Relaxed structures: amorphous SiO2/HfO2 with an oxide layer of 75% Li and 25% Ti

Each slab has the added oxide between SiO2 below and HfO2 above. Learned potentials melted, quenched and relaxed it. DFT then relaxed only its middle, for up to 12 steps.

A slab (Hf24Li6O103Si24Ti2), relaxed in r2SCAN:
159
Lattice="10.5 0 0 0 10.5 0 0 0 28" pbc="T T F"
O 7.549 8.555 5.267
O 9.002 6.321 5.449
O 10.416 8.448 5.404
O 5.518 10.246 5.611
O 6.22 2.295 5.799
Si 8.935 7.883 5.808
O 3.552 1.296 5.909
O 8.865 1.651 5.992
O 2.268 9.375 6.02
O 0.997 1.225 6.137
O 2.024 6.709 6.061
O 0.493 4.634 6.207
Si 5.123 1.172 6.289
O 8.237 4.099 6.258
Si 1.264 8.144 6.308
Si 6.49 9.203 6.346
Si 2.34 0.419 6.543
Si 7.66 2.62 6.511
Si 9.44 5.14 6.477
Si 1.809 5.321 6.927
Si 10.136 1.412 6.962
O 3.163 4.462 7.23
O 5.609 8.139 7.202
O 8.773 8.165 7.417
O 7.305 10.165 7.394
O 9.89 0.076 7.84
O 5.156 1.197 7.927
O 0.75 8.021 7.857
O 10.246 2.674 7.991
O 9.471 5.821 7.954
O 7.465 2.416 8.115
Si 8.641 9.618 8.119
O 2.434 0.303 8.153
O 1.423 5.681 8.48
O 5.323 3.706 8.627
Si 4.047 4.688 8.622
O 4.529 6.225 8.633
Si 0.167 6.698 8.653
Si 5.025 7.752 8.678
Si 6.013 2.256 8.824
O 3.753 8.69 9.094
Si 3.042 10.068 9.47
Si 10.401 2.566 9.655
O 8.529 9.312 9.674
O 6.083 7.788 9.893
O 3.303 4.641 10.047
O 10.291 0.996 10.123
O 1.423 2.968 10.096
O 10.123 7.191 10.098
O 4.119 0.419 10.354
O 6.291 1.842 10.354
O 1.79 9.721 10.397
O 9.415 3.365 10.602
Si 9.213 8.36 10.8
Li 7.706 3.186 10.877
Si 0.604 0.032 11.128
Si 2.44 3.757 11.076
Si 5.463 0.667 11.201
Si 6.41 8.249 11.415
O 6.379 9.879 11.371
O 3.566 2.77 11.683
O 7.961 7.781 11.668
O 10.13 9.348 11.694
O 1.216 1.016 12.243
Li 0.126 2.779 12.188
O 1.666 4.416 12.354
O 5.37 7.793 12.569
O 5.338 1.268 12.681
Si 4.341 2.514 13.07
O 2.95 9.766 13.579
O 5.064 3.76 13.721
Ti 1.766 0.568 13.989
O 0.245 2.751 14.037
O 3.305 1.869 14.147
Hf 4.506 8.736 14.149
Hf 1.101 4.583 14.335
O 0.11 0.04 14.457
Li 6.747 3.716 14.572
O 9.946 5.694 14.561
Li 3.962 4.971 14.736
O 2.284 6.284 14.762
O 6.098 9.348 15.058
O 7.314 5.465 15.187
O 8.501 7.918 15.33
O 7.91 2.205 15.42
Si 8.717 6.27 15.417
Li 10.24 8.969 15.432
Hf 9.827 1.744 15.49
O 2.532 3.952 15.596
O 3.552 8.194 15.781
O 1.967 0.992 16.019
Si 2.353 7.13 16.147
Hf 3.535 2.368 16.179
Ti 7.15 8.729 16.416
O 5.423 3.702 16.538
O 5.067 1.04 16.555
O 10.403 3.282 16.604
O 0.861 7.673 16.602
O 5.987 7.321 16.915
O 10.158 0.206 16.971
O 8.92 6.054 17.042
Hf 6.551 5.25 17.13
Hf 6.848 2.072 17.185
O 7.32 10.439 17.213
O 3.003 6.438 17.488
Hf 1.515 0.406 17.939
O 7.728 3.943 17.906
O 8.463 8.41 18.052
O 3.095 1.83 18.157
Hf 10.128 7.25 18.231
O 3.012 9.579 18.206
Hf 4.625 0.29 18.412
O 8.518 1.798 18.395
Hf 9.694 3.568 18.39
Hf 4.506 7.385 18.413
Hf 8.967 10.344 18.543
O 0.212 5.415 18.909
O 5.544 5.722 18.86
O 5.574 9.053 18.921
O 0.323 9.191 18.915
O 5.795 1.857 18.962
O 0.53 1.966 18.956
Li 3.071 3.44 19.225
O 9.637 0.254 20.549
O 9.634 3.762 20.549
O 9.634 7.254 20.549
O 4.387 0.255 20.557
O 4.382 3.758 20.559
O 4.383 7.255 20.559
O 1.664 0.251 20.748
O 6.912 0.253 20.75
O 1.662 3.75 20.751
O 6.909 3.754 20.754
O 1.662 7.25 20.753
O 6.911 7.253 20.755
Hf 0.552 1.999 21.033
Hf 5.799 2.002 21.043
Hf 0.548 5.5 21.036
Hf 5.797 5.504 21.044
Hf 0.551 8.999 21.034
Hf 5.8 9.004 21.042
Hf 3.134 0.249 22.14
Hf 8.388 0.251 22.135
Hf 3.132 3.749 22.143
Hf 8.386 3.753 22.137
Hf 3.134 7.249 22.143
Hf 8.388 7.251 22.138
O 4.43 2.003 22.514
O 9.682 2.005 22.503
O 4.427 5.504 22.517
O 9.68 5.505 22.51
O 4.429 9.002 22.514
O 9.682 9.002 22.505
O 1.987 1.998 22.564
O 7.242 2.002 22.564
O 1.986 5.498 22.566
O 7.24 5.503 22.567
O 1.987 9.001 22.565
O 7.241 9.004 22.565

A slab (Hf24Li6O103Si24Ti2), relaxed in r2SCAN:
159
Lattice="10.5 0 0 0 10.5 0 0 0 28" pbc="T T F"
O 5.884 4.93 5.345
O 6.747 2.186 5.431
O 7.482 9.965 5.497
O 4.007 6.961 5.629
O 6.456 7.503 5.643
O 4.28 2.982 5.794
O 2.08 8.963 5.837
O 2.395 1.121 5.913
Si 5.82 3.424 6
O 1.711 3.65 5.997
O 1.597 6.34 5.966
Si 5.43 6.338 6.072
Si 7.099 0.85 6.297
Si 2.645 7.499 6.319
Si 7.484 8.54 6.309
Si 2.865 2.581 6.434
O 9.919 5.189 6.416
O 8.898 7.745 6.355
Si 1.023 4.974 6.608
Si 1.762 10.338 6.668
O 0.201 0.15 6.997
O 5.765 0.5 7.197
Si 9.241 6.435 7.246
O 8.332 1.097 7.317
O 6.34 3.605 7.541
O 5.428 6.012 7.687
O 7.943 5.783 7.937
O 2.886 7.628 7.923
O 7.07 8.876 7.857
O 3.097 2.569 8.033
Si 9.657 0.679 8.127
O 2.472 10.2 8.111
O 1.308 4.886 8.21
Si 6.574 5.019 8.324
O 10.321 6.966 8.367
Si 6.027 9.979 8.447
Si 3.154 8.936 8.845
O 10.076 2.051 8.922
O 4.735 9.194 8.975
Si 0.558 5.816 9.269
O 9.409 10.049 9.305
Si 3.235 2.473 9.635
O 6.611 0.346 9.665
O 6.3 4.923 9.867
O 9.78 5.041 9.87
O 4.129 1.195 10.13
O 3.978 3.781 10.227
O 1.779 2.345 10.316
O 2.528 8.804 10.32
Si 0.198 2.179 10.451
O 1.615 6.09 10.46
Si 5.634 1.07 10.745
Si 5.455 4.006 10.884
Si 9.556 9.99 10.931
O 6.181 2.557 11.008
O 10.284 0.873 11.332
Si 9.472 4.727 11.42
O 0.12 8.832 11.403
O 10.159 3.256 11.564
O 7.955 4.807 11.748
Si 1.768 8.895 11.742
O 8.244 9.662 11.842
O 5.755 0.178 12.076
Si 1.477 6.049 12.09
O 5.365 4.697 12.318
O 10.345 5.848 12.286
Li 9.305 7.557 12.362
O 1.946 7.509 12.588
O 2.263 10.131 12.62
O 2.263 4.896 12.886
Si 7.101 10.295 12.927
Ti 6.927 5.369 13.263
O 7.815 6.963 13.284
Li 10.184 2.029 13.538
O 7.771 1.12 13.556
O 1.803 2.438 13.735
Li 4.605 4.218 13.983
O 6.618 9.29 14.088
Ti 2.173 0.656 14.192
Si 1.881 4.002 14.235
O 7.92 4.198 14.243
O 5.662 5.805 14.638
O 0.515 0.203 14.67
O 0.502 4.537 14.807
O 5.337 2.676 14.915
O 3.761 0.584 15.086
Hf 7.263 2.418 15.07
Hf 7.635 7.733 15.126
O 9.39 2.362 15.339
O 3.108 4.127 15.306
Li 5.231 9.915 15.35
O 8.942 9.081 15.639
Hf 9.34 4.497 15.922
O 9.005 6.446 15.894
Hf 9.528 0.454 16.029
O 2.833 7.065 16.235
Hf 3.953 2.358 16.346
Hf 4.559 6.133 16.342
Li 10.256 7.946 16.348
O 7.451 0.827 16.405
O 6.221 7.484 16.51
O 2.104 1.488 16.715
O 7.494 3.804 16.719
O 0.997 9.035 17.349
O 4.712 4.391 17.37
O 10.245 4.244 17.676
O 9.963 0.781 17.891
O 5.127 1.823 17.86
O 5.398 9.709 18.038
Hf 2.434 7.772 18.06
O 4.415 7.12 18.231
Hf 1.345 0.449 18.257
Hf 6.836 0.614 18.321
Hf 6.47 4.068 18.399
Hf 6.247 7.909 18.52
Hf 1.355 4.125 18.623
Li 4.205 0.331 18.944
O 2.099 5.914 18.895
O 7.152 5.906 18.866
O 2.224 2.385 19.019
O 7.495 2.431 19.044
O 7.692 9.361 18.981
O 2.756 9.591 19.015
O 1.065 0.678 20.622
O 6.317 0.675 20.624
O 1.062 4.165 20.632
O 6.312 4.165 20.626
O 1.064 7.664 20.621
O 6.315 7.665 20.619
O 3.59 0.668 20.813
O 8.84 0.671 20.82
O 3.586 4.164 20.826
O 8.838 4.168 20.829
O 3.586 7.662 20.81
O 8.837 7.669 20.817
Hf 2.47 2.415 21.112
Hf 7.722 2.419 21.114
Hf 2.47 5.912 21.111
Hf 7.722 5.917 21.108
Hf 2.474 9.415 21.099
Hf 7.725 9.419 21.107
Hf 5.056 0.665 22.203
Hf 10.309 0.669 22.206
Hf 5.057 4.163 22.209
Hf 10.306 4.167 22.215
Hf 5.055 7.662 22.198
Hf 10.306 7.668 22.204
O 1.098 2.415 22.585
O 3.906 2.411 22.638
O 6.346 2.417 22.583
O 9.158 2.417 22.642
O 1.096 5.92 22.583
O 3.908 5.918 22.634
O 6.346 5.916 22.575
O 9.156 5.923 22.637
O 1.098 9.419 22.566
O 3.907 9.413 22.624
O 6.346 9.416 22.571
O 9.159 9.418 22.635

A slab (Hf24Li6O103Si24Ti2), relaxed in r2SCAN:
159
Lattice="10.5 0 0 0 10.5 0 0 0 28" pbc="T T F"
O 0.84 8.941 5.301
O 9.098 7.178 5.544
O 5.346 7.885 5.62
O 3.725 9.862 5.564
O 8.989 4.465 5.806
O 6.382 10.398 5.755
O 1.665 0.791 5.868
O 8.192 1.866 5.961
O 2.261 3.598 6.032
O 4.191 5.452 5.997
O 6.791 5.821 6.021
Si 2.143 9.735 6.005
Si 9.937 8.491 6.08
Si 5.168 9.394 6.188
O 8.937 9.77 6.17
Si 8.383 5.905 6.29
Si 5.375 6.476 6.419
Si 7.77 0.373 6.469
Si 1.586 2.216 6.63
Si 9.028 3.075 6.658
O 0.037 2.566 6.836
Si 2.922 4.879 6.824
O 1.899 6.135 7.063
O 2.336 8.826 7.366
O 10.449 7.977 7.535
Si 1.474 7.513 7.843
O 5.347 9.317 7.817
O 8.534 5.994 7.915
O 2.355 1.893 8.017
O 5.153 6.781 8.016
O 7.542 0.557 8.064
O 8.458 3.424 8.156
O 3.437 4.273 8.255
Si 5.214 8.133 8.931
Si 8.52 4.809 9.026
Si 2.932 2.97 9.07
O 1.481 7.188 9.442
Si 7.622 0.621 9.689
O 3.886 8.495 9.75
O 9.848 4.835 9.943
O 7.244 5.088 9.948
O 9.097 0.102 10.032
O 4.015 2.188 10
O 6.412 7.87 9.998
O 1.79 3.508 10.075
O 7.393 2.029 10.517
O 6.512 10.246 10.479
O 0.669 1.332 10.931
O 0.386 9.078 10.897
Si 1.142 7.662 10.957
Si 10.226 0.023 11.169
Si 6.463 8.837 11.331
Si 3.637 8.934 11.285
O 3.203 10.494 11.343
Si 1.311 2.726 11.4
Si 3.808 1.481 11.456
Si 7.042 5.142 11.542
Si 10.036 5.055 11.529
O 0.281 6.497 11.768
O 2.497 7.923 11.807
O 6.21 3.815 11.919
Si 6.652 2.271 11.955
O 5.011 8.807 12.096
O 5.211 1.519 12.246
O 0.327 3.767 12.163
O 8.564 5.09 12.222
O 6.166 6.282 12.203
O 2.662 2.359 12.28
O 7.527 8.727 12.494
O 9.71 0.194 12.675
O 7.47 2.002 13.322
O 3.757 5.008 13.646
Li 10.068 7.36 13.688
Ti 5.295 5.676 13.796
Li 9.526 2.259 13.995
O 0.638 8.825 13.969
Si 10.123 10.035 14.142
Li 3.377 3.277 14.152
Hf 7.117 8.619 14.527
O 8.43 6.906 14.611
O 6.445 4.419 14.663
O 5.996 0.007 14.815
Ti 6.255 1.742 14.842
O 5.504 7.245 14.784
O 8.765 9.601 14.899
O 0.095 0.849 14.981
O 9.812 3.887 14.97
Hf 8.254 5.118 15.298
Li 2.057 8.677 15.25
O 4.712 2.554 15.389
O 7.055 2.321 16.433
O 3.715 8.678 16.411
Li 4.764 10.266 16.432
O 6.67 8.724 16.605
O 1.652 2.183 16.693
O 4.213 5.504 16.742
O 1.437 5.555 16.673
Hf 0.381 3.872 16.77
O 6.778 5.675 16.789
O 1.103 9.244 16.841
Hf 5.489 3.919 16.866
Hf 5.132 7.321 16.937
Hf 0.245 0.578 17.014
O 9.229 5.043 17.15
Li 0.21 7.452 17.377
O 8.941 0.066 17.729
O 9.713 2.408 17.689
O 3.768 0.317 18.007
O 4.115 3.464 18.209
O 9.012 7.553 18.186
Hf 2.644 9.051 18.187
Hf 7.875 1.914 18.279
Hf 2.636 5.663 18.257
Hf 7.721 9.086 18.277
Hf 2.797 1.992 18.362
Hf 7.959 5.883 18.41
O 3.867 7.358 18.529
O 6.846 3.785 18.633
O 1.427 3.906 18.748
O 1.307 0.427 18.8
O 6.659 0.352 18.801
O 1.405 7.287 18.793
O 6.486 7.338 18.778
O 2.538 2.085 20.428
O 7.787 2.096 20.42
O 2.54 5.591 20.427
O 7.79 5.582 20.42
O 2.536 9.087 20.428
O 7.784 9.084 20.419
O 0.013 2.09 20.614
O 5.26 2.089 20.615
O 0.015 5.59 20.619
O 5.263 5.588 20.613
O 0.01 9.089 20.614
O 5.259 9.089 20.615
Hf 1.13 0.339 20.91
Hf 6.376 0.339 20.903
Hf 1.132 3.839 20.91
Hf 6.383 3.839 20.905
Hf 1.132 7.34 20.912
Hf 6.379 7.339 20.902
Hf 3.798 2.087 22.01
Hf 9.045 2.088 22.004
Hf 3.8 5.587 22.008
Hf 9.045 5.586 22.006
Hf 3.795 9.087 22.011
Hf 9.043 9.087 22.003
O 2.504 0.337 22.382
O 4.946 0.339 22.435
O 7.753 0.34 22.368
O 10.193 0.338 22.432
O 2.509 3.84 22.38
O 4.951 3.838 22.433
O 7.756 3.841 22.381
O 10.197 3.837 22.434
O 2.506 7.34 22.384
O 4.949 7.337 22.431
O 7.754 7.336 22.372
O 10.195 7.34 22.435

A slab (Hf24Li6O103Si24Ti2), relaxed in r2SCAN:
159
Lattice="10.5 0 0 0 10.5 0 0 0 28" pbc="T T F"
O 9.739 0.756 5.3
O 1.187 9.284 5.43
O 9.006 8.667 5.628
O 8.738 3.546 5.727
O 8.251 6.157 5.712
Si 10.173 9.781 5.886
O 3.973 8.956 6.029
O 6.047 0.08 6.145
O 2.245 6.961 6.087
Si 9.345 2.083 6.211
O 5.645 2.652 6.237
O 3.972 4.904 6.236
O 6.487 8.022 6.298
Si 2.411 8.58 6.302
Si 8.047 7.609 6.425
Si 8.325 4.835 6.649
Si 5.438 9.182 6.705
O 3.032 2.526 6.755
Si 6.451 1.424 6.949
O 0.265 2.458 6.877
Si 4.377 3.445 6.868
Si 2.793 5.747 7.015
O 8.058 1.578 7.071
Si 1.647 2.975 7.509
O 1.712 4.614 7.487
O 6.914 4.845 7.496
O 10.213 9.863 7.508
O 9.506 5.06 7.761
O 2.159 9.079 7.838
O 8.411 7.379 8.034
O 3.34 6.514 8.328
O 5.422 9.258 8.348
O 4.755 3.789 8.429
O 0.404 7.352 8.431
O 5.941 1.275 8.482
Si 0.667 8.96 8.451
Si 9.608 6.411 8.66
Li 8.991 0.24 8.878
O 1.731 2.239 8.939
Si 6.05 4.673 8.877
Si 6.063 10.374 9.355
O 5.55 6.026 9.61
O 7.584 10.124 9.697
Si 3.99 6.533 9.807
O 7.106 3.962 9.868
O 0.415 9.554 9.921
O 9.271 6.21 10.178
Si 2.02 2.299 10.532
O 3.958 7.937 10.553
O 3.183 5.463 10.706
O 5.134 10.293 10.687
Li 7.423 6.851 10.773
O 3.597 2.352 10.908
O 1.339 3.655 11.142
O 1.427 1.006 11.281
Si 0.459 10.225 11.409
Si 7.216 3.902 11.475
Si 4.97 8.851 11.497
Li 7.635 9.546 11.484
O 9.444 0.336 11.59
O 6.396 8.161 11.678
O 8.371 2.816 11.83
Li 9.777 5.664 11.794
Si 2.259 4.813 11.851
O 5.737 3.538 11.967
O 7.599 5.303 12.168
Si 4.307 2.895 12.258
Si 8.665 1.39 12.548
O 1.255 5.868 12.536
O 0.795 9.241 12.615
O 7.19 0.691 12.743
O 3.279 4.019 12.873
O 4.16 9.187 12.856
O 9.278 7.226 13.279
O 4.649 1.759 13.353
Hf 0.77 7.462 13.645
Si 6.069 1.097 13.882
O 9.499 1.604 13.907
Ti 7.936 6.098 13.873
O 8.975 4.782 14.577
O 2.658 7.719 14.625
Ti 3.842 9.317 14.662
Li 0.652 0.576 14.822
O 6.74 2.218 14.843
O 5.636 10.351 14.766
O 2.552 10.463 14.98
O 6.698 6.249 15.137
Hf 8.727 2.852 15.383
O 0.339 6.781 15.445
Li 4.784 2.797 15.456
O 10.35 3.345 16.395
Hf 2.259 6.805 16.482
O 4.441 9.393 16.594
O 7.499 9.405 16.609
O 0.485 0.411 16.729
O 4.792 4.115 16.697
O 7.809 4.166 16.741
Hf 9.718 5.437 16.699
O 4.32 1.442 16.758
O 8.409 1.377 16.877
Hf 6.133 0.314 16.962
Hf 2.589 0.241 17.141
Hf 6.072 5.647 17.091
O 4.153 6.615 17.102
O 1.121 5.389 17.376
O 8.534 6.814 17.374
O 2.188 8.395 17.443
Si 9.736 0.701 17.721
O 2.322 2.076 17.975
O 6.263 1.939 18.292
Hf 4.331 3.004 18.272
Hf 4.343 8.344 18.348
Hf 7.829 8.445 18.252
Hf 0.993 3.533 18.369
O 6.136 7.26 18.36
Hf 7.94 3.057 18.474
O 9.366 9.91 18.637
O 9.896 1.985 18.714
O 9.594 4.544 18.73
O 6.061 9.757 18.725
O 6.303 4.492 18.815
O 2.837 4.346 18.885
O 3.156 10.048 18.872
O 0.956 3.348 20.464
O 4.481 3.348 20.466
O 7.969 3.346 20.47
O 0.971 8.598 20.462
O 4.491 8.6 20.459
O 7.981 8.597 20.464
O 0.972 0.626 20.655
O 4.476 0.627 20.653
O 7.975 0.627 20.662
O 0.973 5.873 20.662
O 4.479 5.875 20.663
O 7.975 5.876 20.668
Hf 2.723 4.767 20.947
Hf 2.725 10.017 20.939
Hf 6.227 10.012 20.943
Hf 9.722 10.012 20.945
Hf 6.226 4.762 20.955
Hf 9.72 4.761 20.953
Hf 0.968 2.099 22.047
Hf 4.473 2.098 22.048
Hf 0.977 7.351 22.048
Hf 4.481 7.353 22.047
Hf 7.971 2.099 22.055
Hf 7.979 7.353 22.054
O 2.715 3.397 22.414
O 6.22 3.395 22.432
O 9.714 3.396 22.43
O 6.231 8.649 22.422
O 9.727 8.648 22.425
O 2.732 8.651 22.411
O 2.722 0.958 22.465
O 6.218 0.952 22.47
O 9.723 0.953 22.473
O 2.728 6.211 22.471
O 6.226 6.207 22.479
O 9.73 6.205 22.477

A slab (Hf24Li6O103Si24Ti2), relaxed in r2SCAN:
159
Lattice="10.5 0 0 0 10.5 0 0 0 28" pbc="T T F"
O 8.508 2.124 5.499
O 2.84 7.321 5.549
O 8 7.351 5.51
O 0.157 7.94 5.466
O 0.565 1.267 5.653
O 5.884 2.443 5.738
O 5.411 6.386 5.714
O 2.162 9.77 5.663
O 3.276 1.653 5.87
O 7.429 4.682 5.867
O 9.048 9.944 5.864
Si 1.643 8.293 6.046
Si 9.534 1 6.132
Si 9.2 8.319 6.116
Si 7.337 3.072 6.172
Si 6.974 6.236 6.185
Si 1.981 0.748 6.279
Si 3.934 6.487 6.408
O 3.195 5.057 6.633
Si 4.66 1.943 6.688
O 4.979 0.571 7.504
O 1.437 8.235 7.643
O 9.583 1.3 7.735
O 9.196 7.953 7.718
O 7.467 2.858 7.78
O 4.41 3.12 7.777
O 7.012 6.582 7.787
O 4.149 7.168 7.85
O 1.915 0.639 7.924
Si 3.121 4.091 7.921
O 1.792 3.168 8.053
O 7.395 0.229 8.35
Si 8.22 1.629 8.538
Si 8.152 7.243 8.747
Si 5.835 0.018 8.757
Si 1.863 1.843 9.016
O 5.254 9.066 9.145
O 3.486 5.003 9.156
Si 4.014 8.043 9.195
Si 1.113 8.607 9.193
O 0.141 9.88 9.549
O 2.674 8.847 9.634
O 8.939 6.056 9.653
O 7.663 8.275 9.804
O 3.14 1.784 9.99
O 0.623 1.915 10.002
O 5.566 0.899 10.116
O 8.685 1.492 10.108
O 0.568 7.411 10.139
Si 10.133 0.703 10.34
O 4.306 7.052 10.469
Si 3.964 5.462 10.594
Li 6.264 8.26 10.834
Si 9.85 6.604 10.89
Si 4.25 1.227 11.062
O 5.276 4.826 11.257
O 2.706 4.9 11.432
O 0.081 5.324 11.699
O 10.375 0.361 11.911
O 3.724 0.013 11.953
O 4.659 2.452 12.054
Li 7.743 3.072 12.078
O 9.129 7.415 12.098
Si 1.54 5.371 12.402
Li 1.959 10.229 12.455
Si 5.209 3.872 12.592
O 6.521 8.793 12.613
O 1.952 6.893 12.747
Li 4.792 9.365 12.974
O 8.949 2.298 13.089
Si 9.632 0.911 13.273
O 6.613 3.821 13.296
Ti 8.034 8.342 13.29
O 1.587 4.311 13.704
O 4.221 4.619 13.712
Li 10.159 3.521 13.847
O 8.983 10.002 13.868
O 1.373 9.112 14.01
Si 1.969 7.583 14.207
O 0.259 1.14 14.461
Si 2.989 4.059 14.625
O 7.665 7.448 14.803
O 3.471 7.576 14.792
O 3.413 2.52 14.898
Li 6.003 4.507 14.946
O 0.843 6.776 15.034
Ti 0.154 9.885 15.191
O 2.888 4.908 16.035
O 5.705 5.833 16.403
O 9.659 8.717 16.375
O 1.361 10.491 16.409
O 5.766 0.685 16.521
O 9.091 0.615 16.601
O 9.152 3.131 16.645
O 5.816 3.208 16.551
O 5.586 8.378 16.642
Hf 4.114 1.966 16.698
O 9.067 6.003 16.703
Hf 4.003 7.086 16.711
Hf 7.292 7.064 16.729
Hf 0.29 7.056 16.896
Hf 7.425 1.813 17.033
O 2.09 2.597 17.008
O 2.149 7.939 16.997
Hf 0.276 1.783 17.127
O 3.714 0.316 17.901
Hf 2.272 4.309 18.096
Hf 5.654 4.547 18.133
Hf 9.134 4.519 18.136
O 0.619 5.475 18.092
Hf 5.571 9.763 18.08
Hf 2.096 9.577 18.175
Hf 9.135 9.736 18.185
O 3.866 5.641 18.265
O 7.335 5.616 18.369
O 7.521 8.351 18.4
O 7.366 0.392 18.459
O 4.057 3.065 18.52
O 0.346 0.406 18.594
O 7.413 3.093 18.607
O 0.264 8.317 18.637
O 3.962 8.398 18.612
O 0.282 3.111 18.668
O 2.151 4.239 20.265
O 5.648 4.246 20.262
O 9.15 4.24 20.26
O 2.152 9.487 20.264
O 5.649 9.495 20.261
O 9.146 9.491 20.261
O 2.149 1.71 20.457
O 5.648 1.718 20.455
O 9.15 1.713 20.457
O 2.149 6.96 20.458
O 5.649 6.968 20.461
O 9.149 6.963 20.451
Hf 0.4 2.827 20.746
Hf 3.898 2.83 20.746
Hf 7.399 2.831 20.744
Hf 0.4 8.076 20.743
Hf 3.897 8.079 20.748
Hf 7.4 8.081 20.744
Hf 2.148 0.241 21.848
Hf 5.648 0.244 21.845
Hf 9.147 0.242 21.846
Hf 2.148 5.49 21.85
Hf 5.648 5.494 21.849
Hf 9.148 5.493 21.844
O 0.399 4.197 22.217
O 3.9 4.198 22.221
O 7.399 4.199 22.217
O 0.397 9.447 22.215
O 3.9 9.448 22.221
O 7.399 9.449 22.219
O 0.399 1.388 22.276
O 3.898 1.39 22.272
O 7.398 1.392 22.27
O 0.396 6.639 22.272
O 3.897 6.64 22.276
O 7.402 6.641 22.271

A slab (Hf24Li6O103Si24Ti2), relaxed in r2SCAN:
159
Lattice="10.5 0 0 0 10.5 0 0 0 28" pbc="T T F"
O 2.934 7.616 5.286
O 2.021 5.082 5.44
O 2.283 10.496 5.654
O 10.009 3.853 5.805
O 4.697 5.555 5.844
Si 3.159 6.142 5.97
O 1.854 2.555 6.06
O 7.084 4.106 6.061
Si 1.091 3.98 6.238
Si 2.674 8.983 6.168
O 6.705 0.15 6.419
Si 2.622 1.268 6.638
O 4.266 1.364 6.626
O 9.384 10.019 6.615
Si 8.585 3.684 6.652
Si 6.032 5.204 6.734
O 4.204 9.258 6.746
Si 5.177 0.056 7.025
O 8.49 2.088 6.995
O 6.965 6.523 6.988
O 1.292 8.655 7
Si 8.154 0.487 7.146
O 9.471 7.399 7.218
Si 10.236 8.835 7.411
O 2.877 6.383 7.558
O 1.141 4.42 7.805
O 8.774 4.814 7.832
Si 8.352 6.4 7.85
O 2.164 1.002 8.198
O 5.543 4.683 8.208
Si 2.068 5.465 8.621
O 5.476 10.496 8.588
O 8.065 0.122 8.724
O 10.206 9.215 8.992
O 9.625 2.837 9.425
O 8.177 6.643 9.425
O 3.185 4.71 9.495
Si 4.775 4.593 9.621
O 1.146 6.292 9.633
Si 2.314 0.743 9.825
Li 8.501 4.139 9.783
Si 9.047 10.003 9.838
O 5.064 3.098 10.092
Si 5.303 0.192 10.162
O 3.84 0.893 10.357
O 1.444 1.916 10.504
O 1.841 9.849 10.533
Si 10.311 2.109 10.604
O 8.19 8.946 10.72
O 5.331 5.617 10.755
O 9.635 0.599 10.869
O 6.434 1.16 10.878
Si 8.475 7.369 10.852
O 5.352 9.255 10.896
Si 0.918 6.522 11.226
Si 6.018 2.671 11.332
O 9.979 7.215 11.342
O 7.13 3.915 11.371
O 1.993 7.564 11.804
Si 6.463 5.389 11.921
O 7.574 6.55 11.882
O 10.087 2.836 12.042
Si 1.994 9.176 12.037
O 0.916 5.153 12.054
Li 3.257 2.388 12.366
Si 4.934 8.911 12.435
O 3.46 9.561 12.623
O 5.129 2.68 12.664
Li 8.717 0.92 12.792
O 5.166 7.392 12.843
Si 0.595 3.797 12.909
O 0.927 9.636 13.142
O 1.924 3.072 13.353
O 6.103 5.133 13.473
O 5.844 9.812 13.462
O 7.638 2.276 13.766
O 8.495 9.776 13.85
O 10.158 4.133 14.226
Hf 5.828 3.243 14.545
Si 7.066 9.516 14.507
O 10.12 1.288 14.708
Hf 5.21 6.691 14.783
Hf 10.345 9.691 14.829
Li 4.75 0.158 14.94
Ti 9.02 2.728 14.873
O 3.587 7.758 14.897
Li 1.341 2.441 14.992
O 9.949 7.745 15.067
Li 0.4 6.005 15.207
O 6.905 8.025 15.23
O 4.571 1.965 15.325
O 4.581 4.815 15.41
O 6.694 0.073 15.699
O 7.408 3.605 15.801
O 3.685 10.199 16.426
O 1.154 9.517 16.513
O 2.017 2.791 16.696
O 1.993 6.238 16.676
Hf 8.844 7.53 16.716
Hf 2.93 8.384 16.654
O 9.073 9.703 16.748
O 9.686 2.942 16.762
O 9.836 5.768 16.785
O 4.622 6.826 16.998
Hf 3.593 1.595 17.075
O 7.281 6.15 17.128
Hf 3.677 4.996 17.284
Hf 8.361 4.401 17.354
Ti 7.269 9.963 17.366
O 4.689 3.286 17.688
O 5.553 9.198 17.989
O 10.313 7.896 18.201
Hf 0.592 2.759 18.258
Hf 0.754 6.145 18.296
Hf 5.982 7.204 18.437
O 7.736 8.326 18.431
Hf 0.297 9.918 18.438
O 1.904 1.021 18.53
O 7.29 0.654 18.611
O 2.11 4.513 18.61
O 2.622 7.888 18.668
O 4.442 1.177 18.934
O 9.903 1.166 18.883
O 7.323 3.813 18.925
O 9.9 4.508 18.918
O 4.595 5.233 19.379
Hf 5.521 3.091 19.616
Hf 5.549 10.221 19.768
O 7.058 6.357 19.991
O 5.027 7.849 20.207
O 1.5 9.658 20.206
O 1.135 3.013 20.331
O 1.354 6.273 20.346
O 9.511 9.633 20.329
Hf 2.711 1.021 20.468
Hf 8.317 0.879 20.62
O 3.76 2.84 20.621
Hf 2.654 4.634 20.645
Hf 8.35 4.701 20.586
O 9.397 6.492 20.584
O 6.356 1.58 20.658
Hf 2.942 8.058 20.654
O 9.006 2.797 20.825
O 3.938 9.982 20.892
Hf 8.013 8.001 20.991
O 7.01 9.794 20.989
O 6.441 4.214 21.365
Hf 5.568 6.078 21.444
O 3.572 6.225 21.706
Hf 0.318 9.731 21.919
Hf 0.142 2.846 22.025
Hf 0.257 6.384 22.044
O 1.531 1.063 22.131
O 9.526 0.881 22.313
O 1.611 8.109 22.285
O 1.523 4.489 22.354
O 9.547 4.672 22.366
O 6.843 7.205 22.396
O 9.584 8.142 22.469
